Relaxed structures: Pnma NiSi(011) on Fm-3m CoSi2(111)

3 cells of NiSi(011) on 8 of CoSi2(111), with [01-1] along [1-21]; the film is strained by +0.2% and −2.1% in the plane and +1.2% along its normal. The learned potential PET-MAD placed the film on the substrate, for up to three pairs of terminations. DFT then relaxed up to 6 Å on each side of the interface, with the rest of the substrate held and the rest of the film rigid, and the same atoms of each slab alone.

The strained slab of Pnma NiSi(011) alone (60 Ni and 60 Si atoms), relaxed in r2SCAN+rVV10:
120
Lattice="0 6.5009 0 -15.0131 0 0 0 0 26.88" pbc="T T F"
Si -14.494 2.678 6.827
Si -9.49 2.678 6.827
Si -4.486 2.678 6.827
Si -13.664 5.929 6.827
Si -8.659 5.929 6.827
Si -3.655 5.929 6.827
Ni -10.338 0.729 7.612
Ni -5.333 0.729 7.612
Ni -0.329 0.729 7.612
Ni -12.816 3.98 7.612
Ni -7.811 3.98 7.612
Ni -2.807 3.98 7.612
Ni -12.894 1.353 7.841
Ni -7.889 1.353 7.841
Ni -2.885 1.353 7.841
Ni -10.26 4.604 7.841
Ni -5.256 4.604 7.841
Ni -0.251 4.604 7.841
Si -11.23 2.668 8.596
Si -6.226 2.668 8.596
Si -1.222 2.668 8.596
Si -11.924 5.919 8.596
Si -6.919 5.919 8.596
Si -1.915 5.919 8.596
Si -14.405 1.114 9.61
Si -9.401 1.114 9.61
Si -4.397 1.114 9.61
Si -13.752 4.364 9.61
Si -8.748 4.364 9.61
Si -3.744 4.364 9.61
Ni -12.778 2.437 10.39
Ni -7.774 2.437 10.39
Ni -2.77 2.437 10.39
Ni -10.375 5.687 10.389
Ni -5.371 5.687 10.389
Ni -0.366 5.687 10.389
Ni -10.289 2.999 10.726
Ni -5.285 2.999 10.726
Ni -0.28 2.999 10.726
Ni -12.864 6.25 10.726
Ni -7.86 6.25 10.726
Ni -2.855 6.25 10.726
Si -11.226 1.067 11.52
Si -6.221 1.067 11.52
Si -1.217 1.067 11.52
Si -11.928 4.317 11.518
Si -6.923 4.317 11.518
Si -1.919 4.317 11.518
Si -13.723 2.662 12.47
Si -8.719 2.662 12.47
Si -3.715 2.662 12.47
Si -14.434 5.914 12.469
Si -9.43 5.914 12.469
Si -4.426 5.914 12.469
Ni -12.786 0.724 13.27
Ni -7.782 0.724 13.27
Ni -2.777 0.724 13.27
Ni -10.367 3.975 13.265
Ni -5.362 3.975 13.265
Ni -0.358 3.975 13.265
Ni -10.283 1.297 13.613
Ni -5.279 1.297 13.613
Ni -0.274 1.297 13.613
Ni -12.87 4.551 13.609
Ni -7.866 4.551 13.609
Ni -2.862 4.551 13.609
Si -11.928 2.612 14.409
Si -6.923 2.612 14.409
Si -1.919 2.612 14.409
Si -11.226 5.861 14.411
Si -6.221 5.861 14.411
Si -1.217 5.861 14.411
Si -13.73 0.958 15.349
Si -8.725 0.958 15.349
Si -3.721 0.958 15.349
Si -14.428 4.209 15.347
Si -9.423 4.209 15.347
Si -4.419 4.209 15.347
Ni -10.36 2.282 16.143
Ni -5.355 2.282 16.143
Ni -0.351 2.282 16.143
Ni -12.793 5.532 16.146
Ni -7.788 5.532 16.146
Ni -2.784 5.532 16.146
Ni -12.883 2.837 16.474
Ni -7.879 2.837 16.474
Ni -2.874 2.837 16.474
Ni -10.27 6.086 16.475
Ni -5.266 6.086 16.475
Ni -0.261 6.086 16.475
Si -11.906 0.911 17.249
Si -6.902 0.911 17.249
Si -1.897 0.911 17.249
Si -11.247 4.159 17.249
Si -6.243 4.159 17.249
Si -1.238 4.159 17.249
Si -14.423 2.615 18.284
Si -9.418 2.615 18.284
Si -4.414 2.615 18.284
Si -13.735 5.864 18.283
Si -8.73 5.864 18.283
Si -3.726 5.864 18.283
Ni -10.393 0.677 19.008
Ni -5.388 0.677 19.008
Ni -0.384 0.677 19.008
Ni -12.759 3.927 19.012
Ni -7.755 3.927 19.012
Ni -2.751 3.927 19.012
Ni -12.842 1.3 19.255
Ni -7.838 1.3 19.255
Ni -2.833 1.3 19.255
Ni -10.312 4.548 19.253
Ni -5.308 4.548 19.253
Ni -0.303 4.548 19.253
Si -11.166 2.593 20.002
Si -6.162 2.593 20.002
Si -1.158 2.593 20.002
Si -11.984 5.846 19.998
Si -6.979 5.846 19.998
Si -1.975 5.846 19.998
